Relaxed surfaces of Nb2VC2 (C2/m)

Miller indices refer to the conventional cell with roughly a = 14.9 Å, b = 3.1 Å, c = 5.3 Å, beta = 96.8°. A slab's termination, or an adsorbate's site, needn't be the most stable one. Unless it was free, the lattice is the bulk crystal's, which may come from another functional.

A (311) slab (16 C, 16 Nb and 8 V atoms), relaxed in RPBE:
40
Lattice="6.2337 0 0 1.6633 8.5953 0 0 0 22.3108" pbc="T T F"
C 4.733 6.065 7.532
Nb 6.318 7.445 7.54
C 1.658 6.059 7.617
C 1.672 2.824 7.666
C 4.727 2.813 7.677
Nb 3.197 4.449 7.8
Nb 6.324 4.454 7.81
V 3.181 7.368 7.856
Nb 6.33 1.419 7.957
V 3.198 1.532 8.054
V 1.655 6.002 9.805
Nb 4.762 6.073 9.812
C 3.172 4.628 9.93
C 3.166 1.379 10.042
Nb 1.641 3.021 10.036
Nb 4.76 3.026 10.039
C 6.349 4.628 9.958
C 6.339 1.389 10.062
Nb 6.423 8.52 10.198
V 1.628 0.005 10.282
V 6.322 4.596 12.029
Nb 3.191 4.676 12.113
C 1.612 3.212 12.249
Nb 3.19 1.575 12.272
Nb 6.31 1.58 12.275
C 4.784 3.221 12.269
C 3.264 8.568 12.353
C 6.441 8.568 12.381
Nb 4.852 7.123 12.499
V 1.725 7.194 12.506
V 4.752 3.068 14.257
Nb 1.62 3.181 14.354
Nb 1.626 0.146 14.501
Nb 4.753 0.152 14.511
V 6.433 5.828 14.455
C 3.224 1.787 14.634
C 6.279 1.777 14.645
C 1.722 7.137 14.694
Nb 3.296 5.751 14.771
C 4.88 7.131 14.778

A (311) slab with H added as an adsorbate (16 C, 1 H, 16 Nb and 8 V atoms), relaxed in RPBE with the first 20 atoms held:
41
Lattice="6.2337 0 0 1.6633 8.5953 0 0 0 22.3108" pbc="T T F"
C 4.733 6.065 6.282
Nb 6.318 7.445 6.29
C 1.672 2.824 6.416
C 4.727 2.813 6.427
C 1.658 6.059 6.367
Nb 3.197 4.449 6.55
Nb 6.324 4.454 6.56
V 3.181 7.368 6.606
Nb 6.33 1.419 6.707
V 3.198 1.532 6.804
V 1.655 6.002 8.555
Nb 4.762 6.073 8.562
C 3.172 4.628 8.68
C 6.349 4.628 8.708
C 3.166 1.379 8.792
C 6.339 1.389 8.812
Nb 1.641 3.021 8.786
Nb 4.76 3.026 8.789
Nb 6.423 8.52 8.948
V 1.628 0.005 9.032
V 6.32 4.591 10.791
Nb 3.185 4.669 10.861
Nb 3.191 1.577 11.021
Nb 6.309 1.581 11.02
C 1.611 3.209 11.006
C 4.782 3.221 11.022
C 3.266 8.563 11.1
C 6.44 8.564 11.127
Nb 4.853 7.12 11.252
V 1.731 7.198 11.253
V 4.753 3.075 13.011
Nb 1.619 3.174 13.121
Nb 1.633 0.139 13.244
Nb 4.749 0.148 13.248
V 6.428 5.838 13.278
C 3.226 1.792 13.368
C 6.28 1.776 13.383
C 1.72 7.162 13.433
Nb 3.283 5.754 13.516
C 4.889 7.133 13.53
H 1.545 4.785 14.225

A (311) slab with H added as an adsorbate (16 C, 1 H, 16 Nb and 8 V atoms), relaxed in RPBE with the first 20 atoms held:
41
Lattice="6.2337 0 0 1.6633 8.5953 0 0 0 22.3108" pbc="T T F"
C 4.733 6.065 6.282
Nb 6.318 7.445 6.29
C 1.672 2.824 6.416
C 4.727 2.813 6.427
C 1.658 6.059 6.367
Nb 3.197 4.449 6.55
Nb 6.324 4.454 6.56
V 3.181 7.368 6.606
Nb 6.33 1.419 6.707
V 3.198 1.532 6.804
V 1.655 6.002 8.555
Nb 4.762 6.073 8.562
C 3.172 4.628 8.68
C 6.349 4.628 8.708
C 3.166 1.379 8.792
C 6.339 1.389 8.812
Nb 1.641 3.021 8.786
Nb 4.76 3.026 8.789
Nb 6.423 8.52 8.948
V 1.628 0.005 9.032
V 6.317 4.59 10.786
Nb 3.192 4.669 10.857
Nb 3.19 1.579 11.023
Nb 6.309 1.582 11.021
C 1.611 3.212 10.999
C 4.784 3.221 11.027
C 3.262 8.566 11.103
C 6.441 8.566 11.13
Nb 4.853 7.125 11.243
V 1.725 7.193 11.26
V 4.755 3.089 13.032
Nb 1.623 3.181 13.104
Nb 1.613 0.138 13.243
Nb 4.755 0.147 13.254
V 6.408 5.821 13.266
C 3.224 1.793 13.369
C 6.276 1.782 13.38
C 1.699 7.138 13.45
Nb 3.304 5.75 13.502
C 4.871 7.161 13.517
H 5.004 4.624 14.039

A (311) slab with H added as an adsorbate (16 C, 1 H, 16 Nb and 8 V atoms), relaxed in RPBE with the first 20 atoms held:
41
Lattice="6.2337 0 0 1.6633 8.5953 0 0 0 22.3108" pbc="T T F"
C 4.733 6.065 6.282
Nb 6.318 7.445 6.29
C 1.672 2.824 6.416
C 4.727 2.813 6.427
C 1.658 6.059 6.367
Nb 3.197 4.449 6.55
Nb 6.324 4.454 6.56
V 3.181 7.368 6.606
Nb 6.33 1.419 6.707
V 3.198 1.532 6.804
V 1.655 6.002 8.555
Nb 4.762 6.073 8.562
C 3.172 4.628 8.68
C 6.349 4.628 8.708
C 3.166 1.379 8.792
C 6.339 1.389 8.812
Nb 1.641 3.021 8.786
Nb 4.76 3.026 8.789
Nb 6.423 8.52 8.948
V 1.628 0.005 9.032
V 6.319 4.587 10.774
Nb 3.188 4.668 10.865
Nb 3.191 1.579 11.027
Nb 6.308 1.581 11.022
C 1.609 3.211 11.009
C 4.784 3.221 11.032
C 3.265 8.568 11.102
C 6.441 8.565 11.129
Nb 4.854 7.121 11.243
V 1.731 7.194 11.245
V 4.767 3.069 13.036
Nb 1.59 3.184 13.124
Nb 1.629 0.143 13.243
V 6.424 5.827 13.241
Nb 4.747 0.144 13.251
C 6.283 1.732 13.375
C 3.224 1.795 13.375
C 1.715 7.132 13.436
Nb 3.288 5.753 13.505
C 4.876 7.124 13.531
H 6.142 4.163 13.954
